Relaxed structures from a DFT study of these cases:
- the reaction Hf* + 4 F* + 3 Hhfac(g) → HfF(hfac)3(g) + 3 HF(g) at the added Hf atom (originally bonded to 6 F) on HfF4(100) with one added HfF4 unit
- the added Hf atom (originally bonded to 6 F) carrying 3 hfac (the surface has 3 F fewer) on HfF4(100) with one added HfF4 unit
- the added Hf atom (originally bonded to 6 F) carrying 2 hfac (the surface has 2 F fewer) on HfF4(100) with one added HfF4 unit
- the reaction Hf* + 4 F* → HfF4(g) at the added Hf atom (originally bonded to 6 F) on HfF4(100) with one added HfF4 unit
- the reaction Hf(hfac)3* + F* → HfF(hfac)3(g) at the added Hf atom (originally bonded to 6 F) on HfF4(100) with one added HfF4 unit
- the reaction Hf(hfac)2* + F* + Hhfac(g) → Hf(hfac)3* + HF(g) at the added Hf atom (originally bonded to 6 F) on HfF4(100) with one added HfF4 unit
- the etch reaction HfF4(s) + 3 Hhfac(g) → HfF(hfac)3(g) + 3 HF(g) of bulk HfF4 (C2/c)

They can include metastable forms and reference structures, such as a clean host or a free molecule. Learned potentials proposed many of the starting structures, and made any amorphous part.

A slab (C10F142H2Hf33O4), relaxed in r2SCAN+rVV10 with the first 54 atoms held:
191
Lattice="12.5099 0 0 -3.1301 12.1119 0 0 0 35" pbc="T T F"
F 6.862 3.337 6
F -0.847 4.198 6.009
F -0.958 9.393 6
F 3.844 10.254 6.009
F 12.185 1.041 6.611
F 3.534 3.062 6.595
F 4.365 7.097 6.611
F 8.224 9.118 6.595
F 9.27 5.714 6.898
F 1.45 11.769 6.898
F 7.005 0.626 7.086
F -0.815 6.682 7.086
F 9.272 3.13 7.294
F 1.452 9.186 7.294
Hf 7.364 2.529 7.61
Hf 10.753 4.718 7.566
Hf -0.456 8.585 7.61
Hf 2.933 10.774 7.566
F 1.586 2.205 8.095
F 6.276 8.261 8.095
F 4.196 5.037 8.199
F 8.885 11.093 8.199
F 5.468 2.561 8.308
F 10.158 8.617 8.308
F 11.482 2.902 8.389
F 3.661 8.958 8.389
Hf -0.117 1.059 8.47
Hf 3.429 3.119 8.461
Hf 4.573 7.115 8.47
Hf 8.118 9.175 8.461
F 7.421 4.031 8.985
F -0.319 5.206 9.028
F -0.399 10.087 8.985
F 4.371 11.262 9.028
F 1.973 4.347 9.243
F 6.662 10.404 9.243
F 10.512 0.708 9.254
F 3.602 1.217 9.28
F 8.157 1.512 9.276
F 6.129 6.044 9.302
F 2.691 6.764 9.254
F 8.292 7.274 9.28
F 0.337 7.568 9.277
F -1.691 12.1 9.302
F 9.638 5.04 9.384
F 1.818 11.096 9.384
F 0.243 1.979 10.409
F 4.248 3.604 10.396
Hf 7.881 5.522 10.368
Hf 1.084 5.927 10.354
F 4.932 8.034 10.409
F 8.938 9.661 10.396
Hf 0.06 11.578 10.368
Hf 5.774 11.983 10.354
F 7.156 0.315 11.404
F 6.276 4.607 11.406
F 2.774 5.399 11.432
F -0.673 6.387 11.399
F 0.869 9.954 11.428
F -1.531 10.66 11.416
F 7.462 11.451 11.42
F 4.671 0.382 11.501
F 2.289 0.93 11.511
F 9.448 1.507 11.531
F 8.652 3.916 11.469
F 0.601 4.213 11.47
F 9.352 6.456 11.489
F 6.972 6.977 11.521
F 1.602 7.557 11.523
F 5.297 10.259 11.452
F -0.008 0.393 12.336
Hf 0.914 2.27 12.325
Hf 4.387 4.427 12.313
Hf 5.601 8.333 12.338
Hf 9.068 10.485 12.321
F 2.779 3.089 12.361
F 4.681 6.448 12.369
F 7.474 9.135 12.371
F 5.182 2.581 12.718
F 11.434 2.58 12.734
F 3.597 8.63 12.704
F 9.871 8.625 12.718
Hf 5.973 0.717 13.11
F 7.554 2.082 13.083
Hf 9.434 2.861 13.138
F 10.318 4.753 13.059
Hf 10.644 6.764 13.088
Hf 1.612 8.938 13.126
F 2.542 10.819 13.092
F -0.255 8.108 13.167
F 0.239 10.338 13.832
F 4.035 0.618 13.943
F 5.713 4.761 13.911
F -0.221 5.737 13.881
F 5.564 9.672 13.941
F -2.147 10.813 13.919
F 4.511 11.874 13.917
F 1.609 1.219 13.998
F 0.918 3.584 13.977
F 8.089 4.176 14.032
F 3.19 4.842 14.036
F 8.7 6.572 13.964
F 1.938 6.989 13.981
F 6.311 7.283 14.028
F 7.836 10.945 13.992
F 9.744 1 14.071
Hf 1.401 5.282 15.033
F -1.777 7.453 15.031
F 2.241 9.229 15.048
Hf -0.619 11.764 15.028
F 6.126 1.451 15.061
F 10.161 3.229 15.061
Hf 7.167 5.689 15.075
Hf 6.095 11.317 15.114
F 1.18 11.305 15.986
F 5.37 6.033 16.091
F 0.418 6.806 16.058
F 6.875 9.683 16.103
F -0.941 9.938 16.08
F 4.382 10.564 16.116
F -2.392 12.038 16.097
F 8.355 0.786 16.226
F 2.21 3.737 16.244
F 6.741 3.924 16.195
F -0.205 4.423 16.188
F 8.927 5.231 16.207
F 2.853 1.179 16.342
F 2.699 6.105 16.433
F 7.518 7.212 16.413
F 7.51 12.051 16.463
Hf -0.97 8.075 16.921
Hf 6.894 2.006 16.991
Hf 10.444 4.103 17.01
F 3.709 8.346 16.962
F 9.548 8.551 16.956
F 11.279 2.206 17.148
F 4.871 2.422 17.052
Hf 2.549 10.182 17.1
F 8.741 2.948 17.348
F 1.042 8.75 17.263
F 6.17 0.117 17.443
F 10.891 6.181 17.428
Hf 4.208 6.584 17.733
Hf 12.164 0.441 17.805
Hf 3.002 2.719 17.824
F 1.068 1.982 17.932
Hf 7.609 8.739 17.875
F 4.141 4.56 17.961
F 8.643 10.544 18.121
F 5.977 7.278 18.347
F 0.915 10.867 18.431
F -1.689 11.741 18.616
F -1.078 8.625 18.746
F 6.242 9.803 18.66
F 3.246 9.938 18.832
F 6.712 2.305 18.855
F 10.61 4.078 18.881
F 3.526 1.149 18.961
F 3.302 6.765 19.365
F 8.454 7.92 19.364
F 11.445 0.766 19.509
F 2.432 3.528 19.452
Hf -0.188 11.428 20.015
F 0.701 6.661 20.335
F 7.332 0.36 20.847
O 0.441 9.601 20.821
O -1.936 10.679 20.922
O 1.597 11.977 20.961
F 7.956 10.142 21.103
O 2.306 0.908 21.242
C -0.13 8.597 21.346
C 5.124 0.971 21.434
C 0.758 7.352 21.485
C -2.283 9.61 21.5
C 2.93 1.916 21.69
F 0.853 3.062 21.73
F 2.017 7.682 21.732
C -1.456 8.523 21.742
C 6.625 1.011 21.757
C 4.313 2.051 21.761
F 7.073 2.266 21.851
C 8.778 9.617 22.006
H 4.747 2.952 22.164
H -1.843 7.629 22.203
C 2.037 2.999 22.316
F 2.618 4.2 22.272
F 8.355 8.393 22.324
F 0.322 6.552 22.467
F 6.812 0.412 22.949
F 8.726 10.378 23.114
F 1.85 2.678 23.613

A slab (C10F142H2Hf33O4), relaxed in r2SCAN+rVV10 with the first 54 atoms held:
191
Lattice="12.5099 0 0 -3.1301 12.1119 0 0 0 35" pbc="T T F"
F 6.862 3.337 6
F -0.847 4.198 6.009
F -0.958 9.393 6
F 3.844 10.254 6.009
F 12.185 1.041 6.611
F 3.534 3.062 6.595
F 4.365 7.097 6.611
F 8.224 9.118 6.595
F 9.27 5.714 6.898
F 1.45 11.769 6.898
F 7.005 0.626 7.086
F -0.815 6.682 7.086
F 9.272 3.13 7.294
F 1.452 9.186 7.294
Hf 7.364 2.529 7.61
Hf 10.753 4.718 7.566
Hf -0.456 8.585 7.61
Hf 2.933 10.774 7.566
F 1.586 2.205 8.095
F 6.276 8.261 8.095
F 4.196 5.037 8.199
F 8.885 11.093 8.199
F 5.468 2.561 8.308
F 10.158 8.617 8.308
F 11.482 2.902 8.389
F 3.661 8.958 8.389
Hf -0.117 1.059 8.47
Hf 3.429 3.119 8.461
Hf 4.573 7.115 8.47
Hf 8.118 9.175 8.461
F 7.421 4.031 8.985
F -0.319 5.206 9.028
F -0.399 10.087 8.985
F 4.371 11.262 9.028
F 1.973 4.347 9.243
F 6.662 10.404 9.243
F 10.512 0.708 9.254
F 3.602 1.217 9.28
F 8.157 1.512 9.276
F 6.129 6.044 9.302
F 2.691 6.764 9.254
F 8.292 7.274 9.28
F 0.337 7.568 9.277
F -1.691 12.1 9.302
F 9.638 5.04 9.384
F 1.818 11.096 9.384
F 0.243 1.979 10.409
F 4.248 3.604 10.396
Hf 7.881 5.522 10.368
Hf 1.084 5.927 10.354
F 4.932 8.034 10.409
F 8.938 9.661 10.396
Hf 0.06 11.578 10.368
Hf 5.774 11.983 10.354
F 7.176 0.336 11.429
F 6.291 4.593 11.422
F 2.774 5.391 11.428
F -0.671 6.365 11.401
F 0.838 9.942 11.421
F 5.282 10.257 11.449
F -1.531 10.655 11.4
F 7.446 11.446 11.426
F 4.669 0.403 11.488
F 2.287 0.932 11.508
F 9.449 1.52 11.515
F 8.685 3.906 11.452
F 0.615 4.201 11.474
F 9.343 6.418 11.541
F 6.976 6.976 11.515
F 1.635 7.554 11.525
F -0.019 0.39 12.304
Hf 0.914 2.268 12.336
Hf 4.386 4.421 12.318
F 4.697 6.435 12.339
Hf 5.609 8.328 12.329
F 7.471 9.135 12.346
Hf 9.072 10.481 12.299
F 2.796 3.077 12.39
F 5.196 2.572 12.741
F 3.618 8.597 12.723
F 9.852 8.62 12.723
F 11.434 2.584 12.769
F 2.56 10.798 12.939
Hf 5.965 0.697 13.121
Hf 9.421 2.867 13.125
Hf 10.665 6.783 13.141
F -0.262 8.145 13.065
Hf 1.626 8.938 13.09
F 7.564 2.047 13.167
F 10.341 4.76 13.16
F -0.131 5.773 13.835
F 4.036 0.519 13.945
F 8.034 4.253 13.907
F 5.647 4.769 13.947
F 5.598 9.672 13.933
F -2.106 10.81 13.864
F 9.742 0.925 13.988
F 1.579 1.177 13.981
F 0.96 3.573 14
F 3.145 4.919 14.017
F 6.305 7.276 14.027
F 0.337 10.266 13.955
F 7.895 10.919 13.988
F 4.439 11.807 14.012
F 8.735 6.619 14.05
F 1.896 7.136 14.108
F 2.532 9.429 14.998
Hf -0.677 11.711 15.049
F 6.08 1.389 15.09
F 9.995 3.138 15.074
Hf 1.396 5.287 15.08
Hf 7.156 5.689 15.077
F -1.656 7.489 15.053
Hf 6.154 11.305 15.097
F -1.024 9.906 15.998
F 6.705 3.843 16.128
F -0.277 4.35 16.06
F 6.993 9.673 16.069
F 1.107 11.339 16.14
F 8.383 0.788 16.181
F 2.805 1.26 16.206
F 8.8 5.124 16.199
F 5.405 6.033 16.169
F 0.428 6.676 16.19
F 4.554 10.458 16.226
F -2.39 12.021 16.168
F 2.193 3.844 16.392
F 2.813 6.265 16.363
F 7.555 7.224 16.432
F 7.528 12.054 16.438
F 1.08 8.835 16.903
Hf 2.595 10.202 16.913
Hf 6.931 1.987 16.978
Hf 10.42 4.09 16.988
F 11.289 2.206 17.093
F 4.888 2.33 17.091
Hf -0.887 8.051 17.105
F 10.726 6.11 17.22
F 9.639 8.475 17.256
F 6.288 0.023 17.405
F 8.725 2.925 17.414
F 3.591 8.492 17.564
Hf 3.023 2.588 17.835
Hf 4.189 6.52 17.814
Hf 12.113 0.466 17.869
F 1.054 2.026 17.944
F 4.113 4.505 17.942
Hf 7.597 8.733 17.898
F 8.574 10.552 18.148
F 5.954 7.243 18.371
F -0.817 9.705 18.462
F 6.141 9.767 18.581
F 3.515 0.772 18.686
F -0.213 7.317 18.726
F 1.654 10.5 18.655
F 6.717 2.186 18.85
F 10.673 4.071 18.847
F -1.889 11.885 18.855
F 11.125 0.815 19.423
F 3.337 6.513 19.481
F 8.321 7.937 19.462
F 2.734 3.186 19.609
Hf -0.161 11.101 19.87
F 7.327 0.115 20.755
O 0.54 9.343 20.817
O -1.84 10.412 20.936
O 1.604 11.705 20.863
F 0.784 6.126 21.038
O 2.335 0.606 21.113
C -0.014 8.339 21.348
F 8.06 9.995 21.286
C 5.122 0.665 21.412
C -2.185 9.313 21.46
F 0.864 2.739 21.649
C -1.369 8.209 21.635
C 6.624 0.694 21.725
C 2.93 1.57 21.668
C 4.308 1.713 21.807
C 0.932 7.209 21.801
F 2.198 7.603 21.765
F 7.069 1.941 21.898
H -1.746 7.313 22.102
C 8.917 9.343 22.069
C 1.996 2.599 22.325
H 4.724 2.59 22.276
F 8.446 8.119 22.311
F 2.584 3.793 22.447
F 6.842 0.012 22.863
F 0.635 6.86 23.067
F 8.987 10 23.242
F 1.695 2.158 23.562

A slab (C10F142H2Hf33O4), relaxed in r2SCAN+rVV10 with the first 54 atoms held:
191
Lattice="12.5099 0 0 -3.1301 12.1119 0 0 0 35" pbc="T T F"
F 6.862 3.337 6
F -0.847 4.198 6.009
F -0.958 9.393 6
F 3.844 10.254 6.009
F 12.185 1.041 6.611
F 3.534 3.062 6.595
F 4.365 7.097 6.611
F 8.224 9.118 6.595
F 9.27 5.714 6.898
F 1.45 11.769 6.898
F 7.005 0.626 7.086
F -0.815 6.682 7.086
F 9.272 3.13 7.294
F 1.452 9.186 7.294
Hf 7.364 2.529 7.61
Hf 10.753 4.718 7.566
Hf -0.456 8.585 7.61
Hf 2.933 10.774 7.566
F 1.586 2.205 8.095
F 6.276 8.261 8.095
F 4.196 5.037 8.199
F 8.885 11.093 8.199
F 5.468 2.561 8.308
F 10.158 8.617 8.308
F 11.482 2.902 8.389
F 3.661 8.958 8.389
Hf -0.117 1.059 8.47
Hf 3.429 3.119 8.461
Hf 4.573 7.115 8.47
Hf 8.118 9.175 8.461
F 7.421 4.031 8.985
F -0.319 5.206 9.028
F -0.399 10.087 8.985
F 4.371 11.262 9.028
F 1.973 4.347 9.243
F 6.662 10.404 9.243
F 10.512 0.708 9.254
F 3.602 1.217 9.28
F 8.157 1.512 9.276
F 6.129 6.044 9.302
F 2.691 6.764 9.254
F 8.292 7.274 9.28
F 0.337 7.568 9.277
F -1.691 12.1 9.302
F 9.638 5.04 9.384
F 1.818 11.096 9.384
F 0.243 1.979 10.409
F 4.248 3.604 10.396
Hf 7.881 5.522 10.368
Hf 1.084 5.927 10.354
F 4.932 8.034 10.409
F 8.938 9.661 10.396
Hf 0.06 11.578 10.368
Hf 5.774 11.983 10.354
F 7.156 0.314 11.404
F 6.274 4.61 11.405
F 2.775 5.4 11.429
F -0.668 6.381 11.41
F 0.87 9.952 11.424
F -1.529 10.658 11.416
F 7.464 11.453 11.419
F 4.673 0.38 11.497
F 2.29 0.929 11.514
F 9.446 1.507 11.534
F 8.644 3.916 11.474
F 0.605 4.211 11.469
F 9.353 6.458 11.489
F 6.973 6.979 11.519
F 1.606 7.559 11.519
F 5.299 10.259 11.451
F -0.004 0.393 12.338
Hf 0.915 2.27 12.326
Hf 4.387 4.428 12.313
Hf 5.602 8.331 12.338
Hf 9.07 10.485 12.319
F 2.78 3.089 12.366
F 4.682 6.448 12.369
F 7.475 9.136 12.372
F 5.185 2.582 12.712
F 11.433 2.579 12.725
F 3.597 8.63 12.704
F 9.87 8.625 12.719
F 10.313 4.752 13.048
Hf 5.973 0.719 13.11
F 7.554 2.08 13.084
Hf 9.436 2.862 13.142
Hf 10.639 6.764 13.097
Hf 1.609 8.935 13.117
F 2.538 10.819 13.094
F -0.254 8.102 13.165
F 0.236 10.331 13.829
F 4.022 0.624 13.926
F 5.717 4.757 13.911
F -0.242 5.73 13.908
F 5.567 9.673 13.936
F -2.144 10.815 13.918
F 4.512 11.875 13.915
F 1.605 1.226 14.01
F 0.91 3.589 13.972
F 3.189 4.854 14.03
F 8.694 6.558 13.966
F 1.927 6.984 13.981
F 6.313 7.28 14.028
F 7.84 10.952 13.988
F 9.746 1.008 14.079
F 8.095 4.157 14.064
Hf 1.398 5.279 15.038
F -1.788 7.469 15.032
F 2.253 9.219 15.038
Hf -0.613 11.765 15.024
F 6.112 1.452 15.06
F 10.207 3.239 15.056
Hf 7.16 5.684 15.087
Hf 6.101 11.316 15.109
F 1.216 11.305 15.933
F 5.354 6.048 16.088
F 0.414 6.808 16.059
F 6.885 9.684 16.094
F -0.928 9.95 16.093
F 4.391 10.55 16.101
F -2.396 12.034 16.09
F 8.353 0.772 16.224
F 2.26 3.704 16.189
F 6.718 3.93 16.213
F -0.168 4.402 16.226
F 8.926 5.231 16.211
F 2.879 1.145 16.373
F 7.516 7.211 16.418
F 2.68 6.077 16.461
F 7.514 12.05 16.464
Hf -0.965 8.08 16.939
F 3.714 8.332 16.932
Hf 6.9 2.001 16.996
Hf 10.451 4.107 17.011
F 9.553 8.56 16.986
F 4.879 2.403 17.121
Hf 2.553 10.178 17.05
F 11.258 2.19 17.204
F 1.056 8.757 17.249
F 8.749 2.946 17.298
F 6.182 0.099 17.431
F 10.895 6.175 17.414
Hf 4.194 6.583 17.744
Hf 12.18 0.425 17.794
Hf 2.983 2.745 17.826
F 1.07 1.957 17.882
Hf 7.602 8.734 17.879
F 4.174 4.566 17.992
F 8.626 10.547 18.14
F 5.958 7.275 18.351
F 0.913 10.908 18.372
F 6.214 9.797 18.64
F -1.651 11.716 18.588
F -1.024 8.586 18.766
F 3.225 9.909 18.804
F 6.797 2.272 18.858
F 10.565 4.082 18.884
F 3.452 1.237 19.081
F 2.237 3.703 19.28
F 3.255 6.854 19.353
F 8.397 7.882 19.363
F 11.622 0.738 19.576
Hf -0.133 11.475 20.007
F 4.715 12.033 20.131
O 1.836 11.942 20.713
F 0.831 7.046 20.903
O 0.452 9.723 20.913
O -1.921 10.732 20.904
F 7.746 10.292 20.956
C 2.771 11.26 21.21
C 4.114 12.005 21.322
C 1.515 9.24 21.427
O 2.57 0.801 21.467
C 2.69 9.93 21.628
F 7.051 1.142 21.739
C -2.73 11.15 21.773
C 1.361 7.783 21.873
H 3.55 9.436 22.048
C 8.569 10.232 22.007
F 2.527 7.249 22.242
F 8.972 8.974 22.167
F 4.936 11.393 22.188
C 1.623 1.028 22.287
F 1.931 3.36 22.261
C 0.525 0.22 22.504
F 0.532 7.745 22.932
C 1.811 2.322 23.085
F 7.88 10.599 23.096
H 12.283 0.499 23.222
F 2.929 2.23 23.819
F 0.786 2.549 23.914

A slab (C10F142H2Hf33O4), relaxed in r2SCAN+rVV10 with the first 54 atoms held:
191
Lattice="12.5099 0 0 -3.1301 12.1119 0 0 0 35" pbc="T T F"
F 6.862 3.337 6
F -0.847 4.198 6.009
F -0.958 9.393 6
F 3.844 10.254 6.009
F 12.185 1.041 6.611
F 3.534 3.062 6.595
F 4.365 7.097 6.611
F 8.224 9.118 6.595
F 9.27 5.714 6.898
F 1.45 11.769 6.898
F 7.005 0.626 7.086
F -0.815 6.682 7.086
F 9.272 3.13 7.294
F 1.452 9.186 7.294
Hf 7.364 2.529 7.61
Hf 10.753 4.718 7.566
Hf -0.456 8.585 7.61
Hf 2.933 10.774 7.566
F 1.586 2.205 8.095
F 6.276 8.261 8.095
F 4.196 5.037 8.199
F 8.885 11.093 8.199
F 5.468 2.561 8.308
F 10.158 8.617 8.308
F 11.482 2.902 8.389
F 3.661 8.958 8.389
Hf -0.117 1.059 8.47
Hf 3.429 3.119 8.461
Hf 4.573 7.115 8.47
Hf 8.118 9.175 8.461
F 7.421 4.031 8.985
F -0.319 5.206 9.028
F -0.399 10.087 8.985
F 4.371 11.262 9.028
F 1.973 4.347 9.243
F 6.662 10.404 9.243
F 10.512 0.708 9.254
F 3.602 1.217 9.28
F 8.157 1.512 9.276
F 6.129 6.044 9.302
F 2.691 6.764 9.254
F 8.292 7.274 9.28
F 0.337 7.568 9.277
F -1.691 12.1 9.302
F 9.638 5.04 9.384
F 1.818 11.096 9.384
F 0.243 1.979 10.409
F 4.248 3.604 10.396
Hf 7.881 5.522 10.368
Hf 1.084 5.927 10.354
F 4.932 8.034 10.409
F 8.938 9.661 10.396
Hf 0.06 11.578 10.368
Hf 5.774 11.983 10.354
F 7.178 0.338 11.429
F 6.29 4.593 11.421
F 2.773 5.39 11.43
F -0.668 6.366 11.404
F 0.836 9.938 11.414
F 5.281 10.257 11.448
F -1.529 10.654 11.403
F 7.445 11.445 11.425
F 4.669 0.405 11.485
F 2.286 0.93 11.511
F 9.45 1.522 11.514
F 8.684 3.907 11.453
F 0.616 4.2 11.475
F 9.345 6.421 11.539
F 6.975 6.973 11.517
F 1.634 7.553 11.524
F -0.021 0.389 12.298
Hf 0.913 2.268 12.338
Hf 4.385 4.421 12.319
F 4.696 6.434 12.338
Hf 5.609 8.328 12.328
F 7.471 9.133 12.344
Hf 9.073 10.481 12.298
F 2.796 3.075 12.392
F 5.197 2.573 12.74
F 3.617 8.595 12.715
F 9.853 8.623 12.73
F 11.436 2.584 12.77
F 2.562 10.8 12.927
Hf 5.965 0.698 13.12
Hf 9.421 2.869 13.125
Hf 10.664 6.782 13.143
F -0.264 8.145 13.073
Hf 1.625 8.938 13.085
F 7.564 2.049 13.168
F 10.341 4.761 13.156
F -0.13 5.772 13.839
F 4.036 0.52 13.941
F 8.035 4.253 13.91
F 5.648 4.769 13.948
F 5.597 9.674 13.928
F 0.339 10.276 13.942
F -2.115 10.819 13.874
F 9.742 0.928 13.984
F 1.564 1.17 13.988
F 0.965 3.571 14.005
F 3.145 4.915 14.021
F 8.727 6.62 14.042
F 6.296 7.277 14.031
F 7.894 10.92 13.98
F 4.436 11.81 14.014
F 1.893 7.136 14.11
F 2.538 9.43 14.975
Hf -0.672 11.711 15.05
F 6.075 1.394 15.09
F 10 3.146 15.072
Hf 1.396 5.286 15.086
Hf 7.154 5.69 15.078
F -1.666 7.469 15.061
Hf 6.158 11.306 15.09
F -1.02 9.885 15.969
F 6.709 3.843 16.128
F -0.279 4.351 16.056
F 6.995 9.681 16.065
F 1.101 11.335 16.145
F 8.396 0.784 16.186
F 2.821 1.285 16.171
F 8.806 5.139 16.198
F 5.404 6.02 16.179
F 0.428 6.671 16.206
F 4.565 10.462 16.217
F -2.343 11.996 16.241
F 2.184 3.848 16.422
F 2.817 6.261 16.357
F 7.554 7.234 16.426
F 7.552 12.058 16.412
F 1.085 8.839 16.88
Hf 2.609 10.201 16.889
Hf 6.943 1.987 16.976
Hf 10.423 4.102 16.988
F 11.293 2.21 17.085
F 4.898 2.335 17.132
Hf -0.882 8.064 17.11
F 10.735 6.118 17.243
F 9.648 8.498 17.283
F 6.285 0.025 17.388
F 8.739 2.932 17.399
F 3.612 8.486 17.513
Hf 3.023 2.563 17.843
Hf 4.182 6.518 17.819
Hf 12.091 0.474 17.875
F 1.051 2.01 17.948
Hf 7.591 8.728 17.901
F 4.066 4.515 17.997
F 8.544 10.562 18.165
F 5.945 7.228 18.368
F -0.778 9.814 18.436
F 3.455 0.658 18.603
F 6.115 9.748 18.573
F -0.223 7.395 18.747
F 1.749 10.426 18.666
F 6.763 2.189 18.841
F 10.696 4.055 18.844
F -2.001 11.925 19.017
F 11.056 0.827 19.408
F 3.317 6.631 19.486
F 8.272 7.896 19.451
F 2.803 3.041 19.648
Hf -0.15 11.121 19.886
F 4.63 11.968 20.106
O 1.692 11.807 20.764
O 0.545 9.418 20.895
O -1.805 10.31 20.982
F 7.642 10.069 21.099
O 2.469 0.59 21.177
F 1.019 6.772 21.235
C 2.709 11.19 21.18
C 3.989 12.035 21.288
C 1.646 9.053 21.4
F 0.67 3.1 21.453
C 2.784 9.838 21.511
F 6.851 1.19 21.564
C -2.726 10.85 21.651
C 1.418 0.904 21.81
H 3.691 9.429 21.924
C 1.616 7.651 22.025
C 8.608 9.933 22.026
C 0.347 0.065 22.064
F 8.976 8.665 22.089
F 4.818 11.557 22.227
C 1.354 2.351 22.327
F 2.844 7.214 22.32
F 2.564 2.866 22.491
H 12.014 0.418 22.636
F 0.918 7.729 23.175
F 8.081 10.285 23.209
F 0.708 2.403 23.503

A slab (C15F147H3Hf33O6), relaxed in r2SCAN+rVV10 with the first 54 atoms held:
204
Lattice="12.5099 0 0 -3.1301 12.1119 0 0 0 35" pbc="T T F"
F 6.862 3.337 6
F -0.847 4.198 6.009
F -0.958 9.393 6
F 3.844 10.254 6.009
F 12.185 1.041 6.611
F 3.534 3.062 6.595
F 4.365 7.097 6.611
F 8.224 9.118 6.595
F 9.27 5.714 6.898
F 1.45 11.769 6.898
F 7.005 0.626 7.086
F -0.815 6.682 7.086
F 9.272 3.13 7.294
F 1.452 9.186 7.294
Hf 7.364 2.529 7.61
Hf 10.753 4.718 7.566
Hf -0.456 8.585 7.61
Hf 2.933 10.774 7.566
F 1.586 2.205 8.095
F 6.276 8.261 8.095
F 4.196 5.037 8.199
F 8.885 11.093 8.199
F 5.468 2.561 8.308
F 10.158 8.617 8.308
F 11.482 2.902 8.389
F 3.661 8.958 8.389
Hf -0.117 1.059 8.47
Hf 3.429 3.119 8.461
Hf 4.573 7.115 8.47
Hf 8.118 9.175 8.461
F 7.421 4.031 8.985
F -0.319 5.206 9.028
F -0.399 10.087 8.985
F 4.371 11.262 9.028
F 1.973 4.347 9.243
F 6.662 10.404 9.243
F 10.512 0.708 9.254
F 3.602 1.217 9.28
F 8.157 1.512 9.276
F 6.129 6.044 9.302
F 2.691 6.764 9.254
F 8.292 7.274 9.28
F 0.337 7.568 9.277
F -1.691 12.1 9.302
F 9.638 5.04 9.384
F 1.818 11.096 9.384
F 0.243 1.979 10.409
F 4.248 3.604 10.396
Hf 7.881 5.522 10.368
Hf 1.084 5.927 10.354
F 4.932 8.034 10.409
F 8.938 9.661 10.396
Hf 0.06 11.578 10.368
Hf 5.774 11.983 10.354
F 7.156 0.302 11.416
F 6.279 4.602 11.41
F 2.78 5.402 11.415
F -0.658 6.369 11.422
F 5.302 10.257 11.447
F -1.529 10.655 11.411
F 7.47 11.456 11.411
F 4.666 0.382 11.513
F 2.292 0.928 11.517
F 9.439 1.506 11.526
F 8.642 3.911 11.463
F 0.612 4.205 11.459
F 9.353 6.464 11.491
F 6.977 6.978 11.518
F 1.617 7.569 11.517
F 0.847 9.964 11.459
F 0.005 0.391 12.338
Hf 0.914 2.269 12.334
Hf 4.387 4.428 12.311
Hf 5.609 8.328 12.337
Hf 9.076 10.485 12.308
F 2.78 3.088 12.374
F 4.694 6.446 12.351
F 7.48 9.137 12.363
F 5.164 2.569 12.741
F 11.426 2.572 12.708
F 3.604 8.619 12.715
F 9.862 8.63 12.736
F 10.321 4.758 13.017
Hf 5.971 0.711 13.12
F 7.548 2.072 13.083
Hf 9.429 2.873 13.127
Hf 10.636 6.768 13.112
F -0.262 8.108 13.128
Hf 1.612 8.925 13.119
F 2.534 10.805 13.08
F 0.892 3.611 13.946
F 5.7 4.76 13.923
F 5.59 9.681 13.92
F -2.121 10.821 13.916
F 4.041 0.53 13.999
F 1.609 1.213 14.03
F 3.173 4.92 13.975
F -0.254 5.751 13.959
F 8.7 6.555 13.984
F 1.905 7.021 14.013
F 6.312 7.277 14.03
F 0.278 10.254 13.988
F 7.866 10.976 13.959
F 4.484 11.856 13.962
F 9.733 1.016 14.065
F 8.08 4.161 14.056
F 10.225 3.28 15.008
F -1.771 7.482 15.047
F 2.361 9.233 15.044
F 6.099 1.458 15.062
Hf 1.413 5.277 15.057
Hf 7.146 5.685 15.107
Hf 6.145 11.316 15.098
Hf -0.654 11.737 15.084
F 2.39 3.645 15.986
F 6.994 9.686 16.035
F 5.354 6.062 16.119
F 0.482 6.837 16.118
F -1.046 9.939 16.148
F 4.517 10.451 16.137
F 8.348 0.738 16.215
F 6.675 3.915 16.22
F -0.1 4.393 16.236
F 8.895 5.218 16.212
F 1.111 11.255 16.184
F -2.39 12.012 16.193
F 2.858 1.156 16.378
F 7.518 7.219 16.434
F 7.53 12.06 16.424
F 2.738 6.023 16.486
Hf 6.908 1.989 16.99
Hf 10.461 4.1 16.971
Hf -0.946 8.057 16.978
Hf 2.65 10.151 16.965
F 11.27 2.214 17.061
F 9.575 8.492 17.13
F 4.87 2.296 17.199
F 8.748 2.933 17.212
F 3.674 8.31 17.162
F 0.98 8.941 17.242
F 10.906 6.115 17.347
F 6.226 0.038 17.363
F 1.014 2.011 17.815
Hf 2.933 2.792 17.75
Hf 4.207 6.478 17.845
Hf 12.099 0.479 17.855
Hf 7.576 8.753 17.891
F 4.35 4.475 18.065
F 8.6 10.566 18.138
F 5.957 7.247 18.376
F 6.112 9.816 18.507
F 1.992 4.214 18.596
F 10.496 4.005 18.847
F 2.671 10.067 18.849
F 6.882 2.176 18.859
F -0.888 8.228 18.851
F -2.002 12.011 19.1
F 3.13 1.458 19.218
F 10.976 0.839 19.33
F 3.343 6.722 19.491
F 8.277 8.012 19.471
F 0.137 4.722 20.361
F 3.765 11.966 20.581
O 0.972 2.206 20.785
Hf 2.181 0.445 20.917
O 1.119 11.966 20.874
O -1.007 10.426 20.957
F 5.357 3.877 21.303
F -2.061 8.054 21.339
C 1.736 10.929 21.261
C -0.028 2.625 21.449
F -0.073 7.185 21.434
C -0.21 9.552 21.391
F 3.92 9.98 21.44
C -0.143 4.151 21.522
F 7.094 10.835 21.487
C 3.245 11.128 21.468
O 3.341 2.183 21.608
C 1.159 9.713 21.583
O -2.91 11.955 21.613
C -0.839 8.216 21.811
F 11.158 4.547 21.928
H 1.766 8.886 21.915
C 11.719 0.452 22.044
C 11.563 1.835 22.114
F 0.761 4.577 22.431
C 4.888 3.677 22.536
C 7.459 11.629 22.495
H 10.69 2.273 22.568
C 4.078 2.372 22.599
F 3.414 11.673 22.698
F 9.511 0.194 22.91
F 4.093 4.708 22.856
O 2.419 0.127 22.987
F -0.901 8.202 23.161
F 5.92 3.663 23.386
F 7.884 10.862 23.507
C 4.157 1.557 23.734
C 3.275 0.502 23.852
H 4.841 1.792 24.533
F 0.356 10.494 24.842
C 0.105 11.776 25.133
F -1.108 11.85 25.69
F 4.137 0.074 26.031
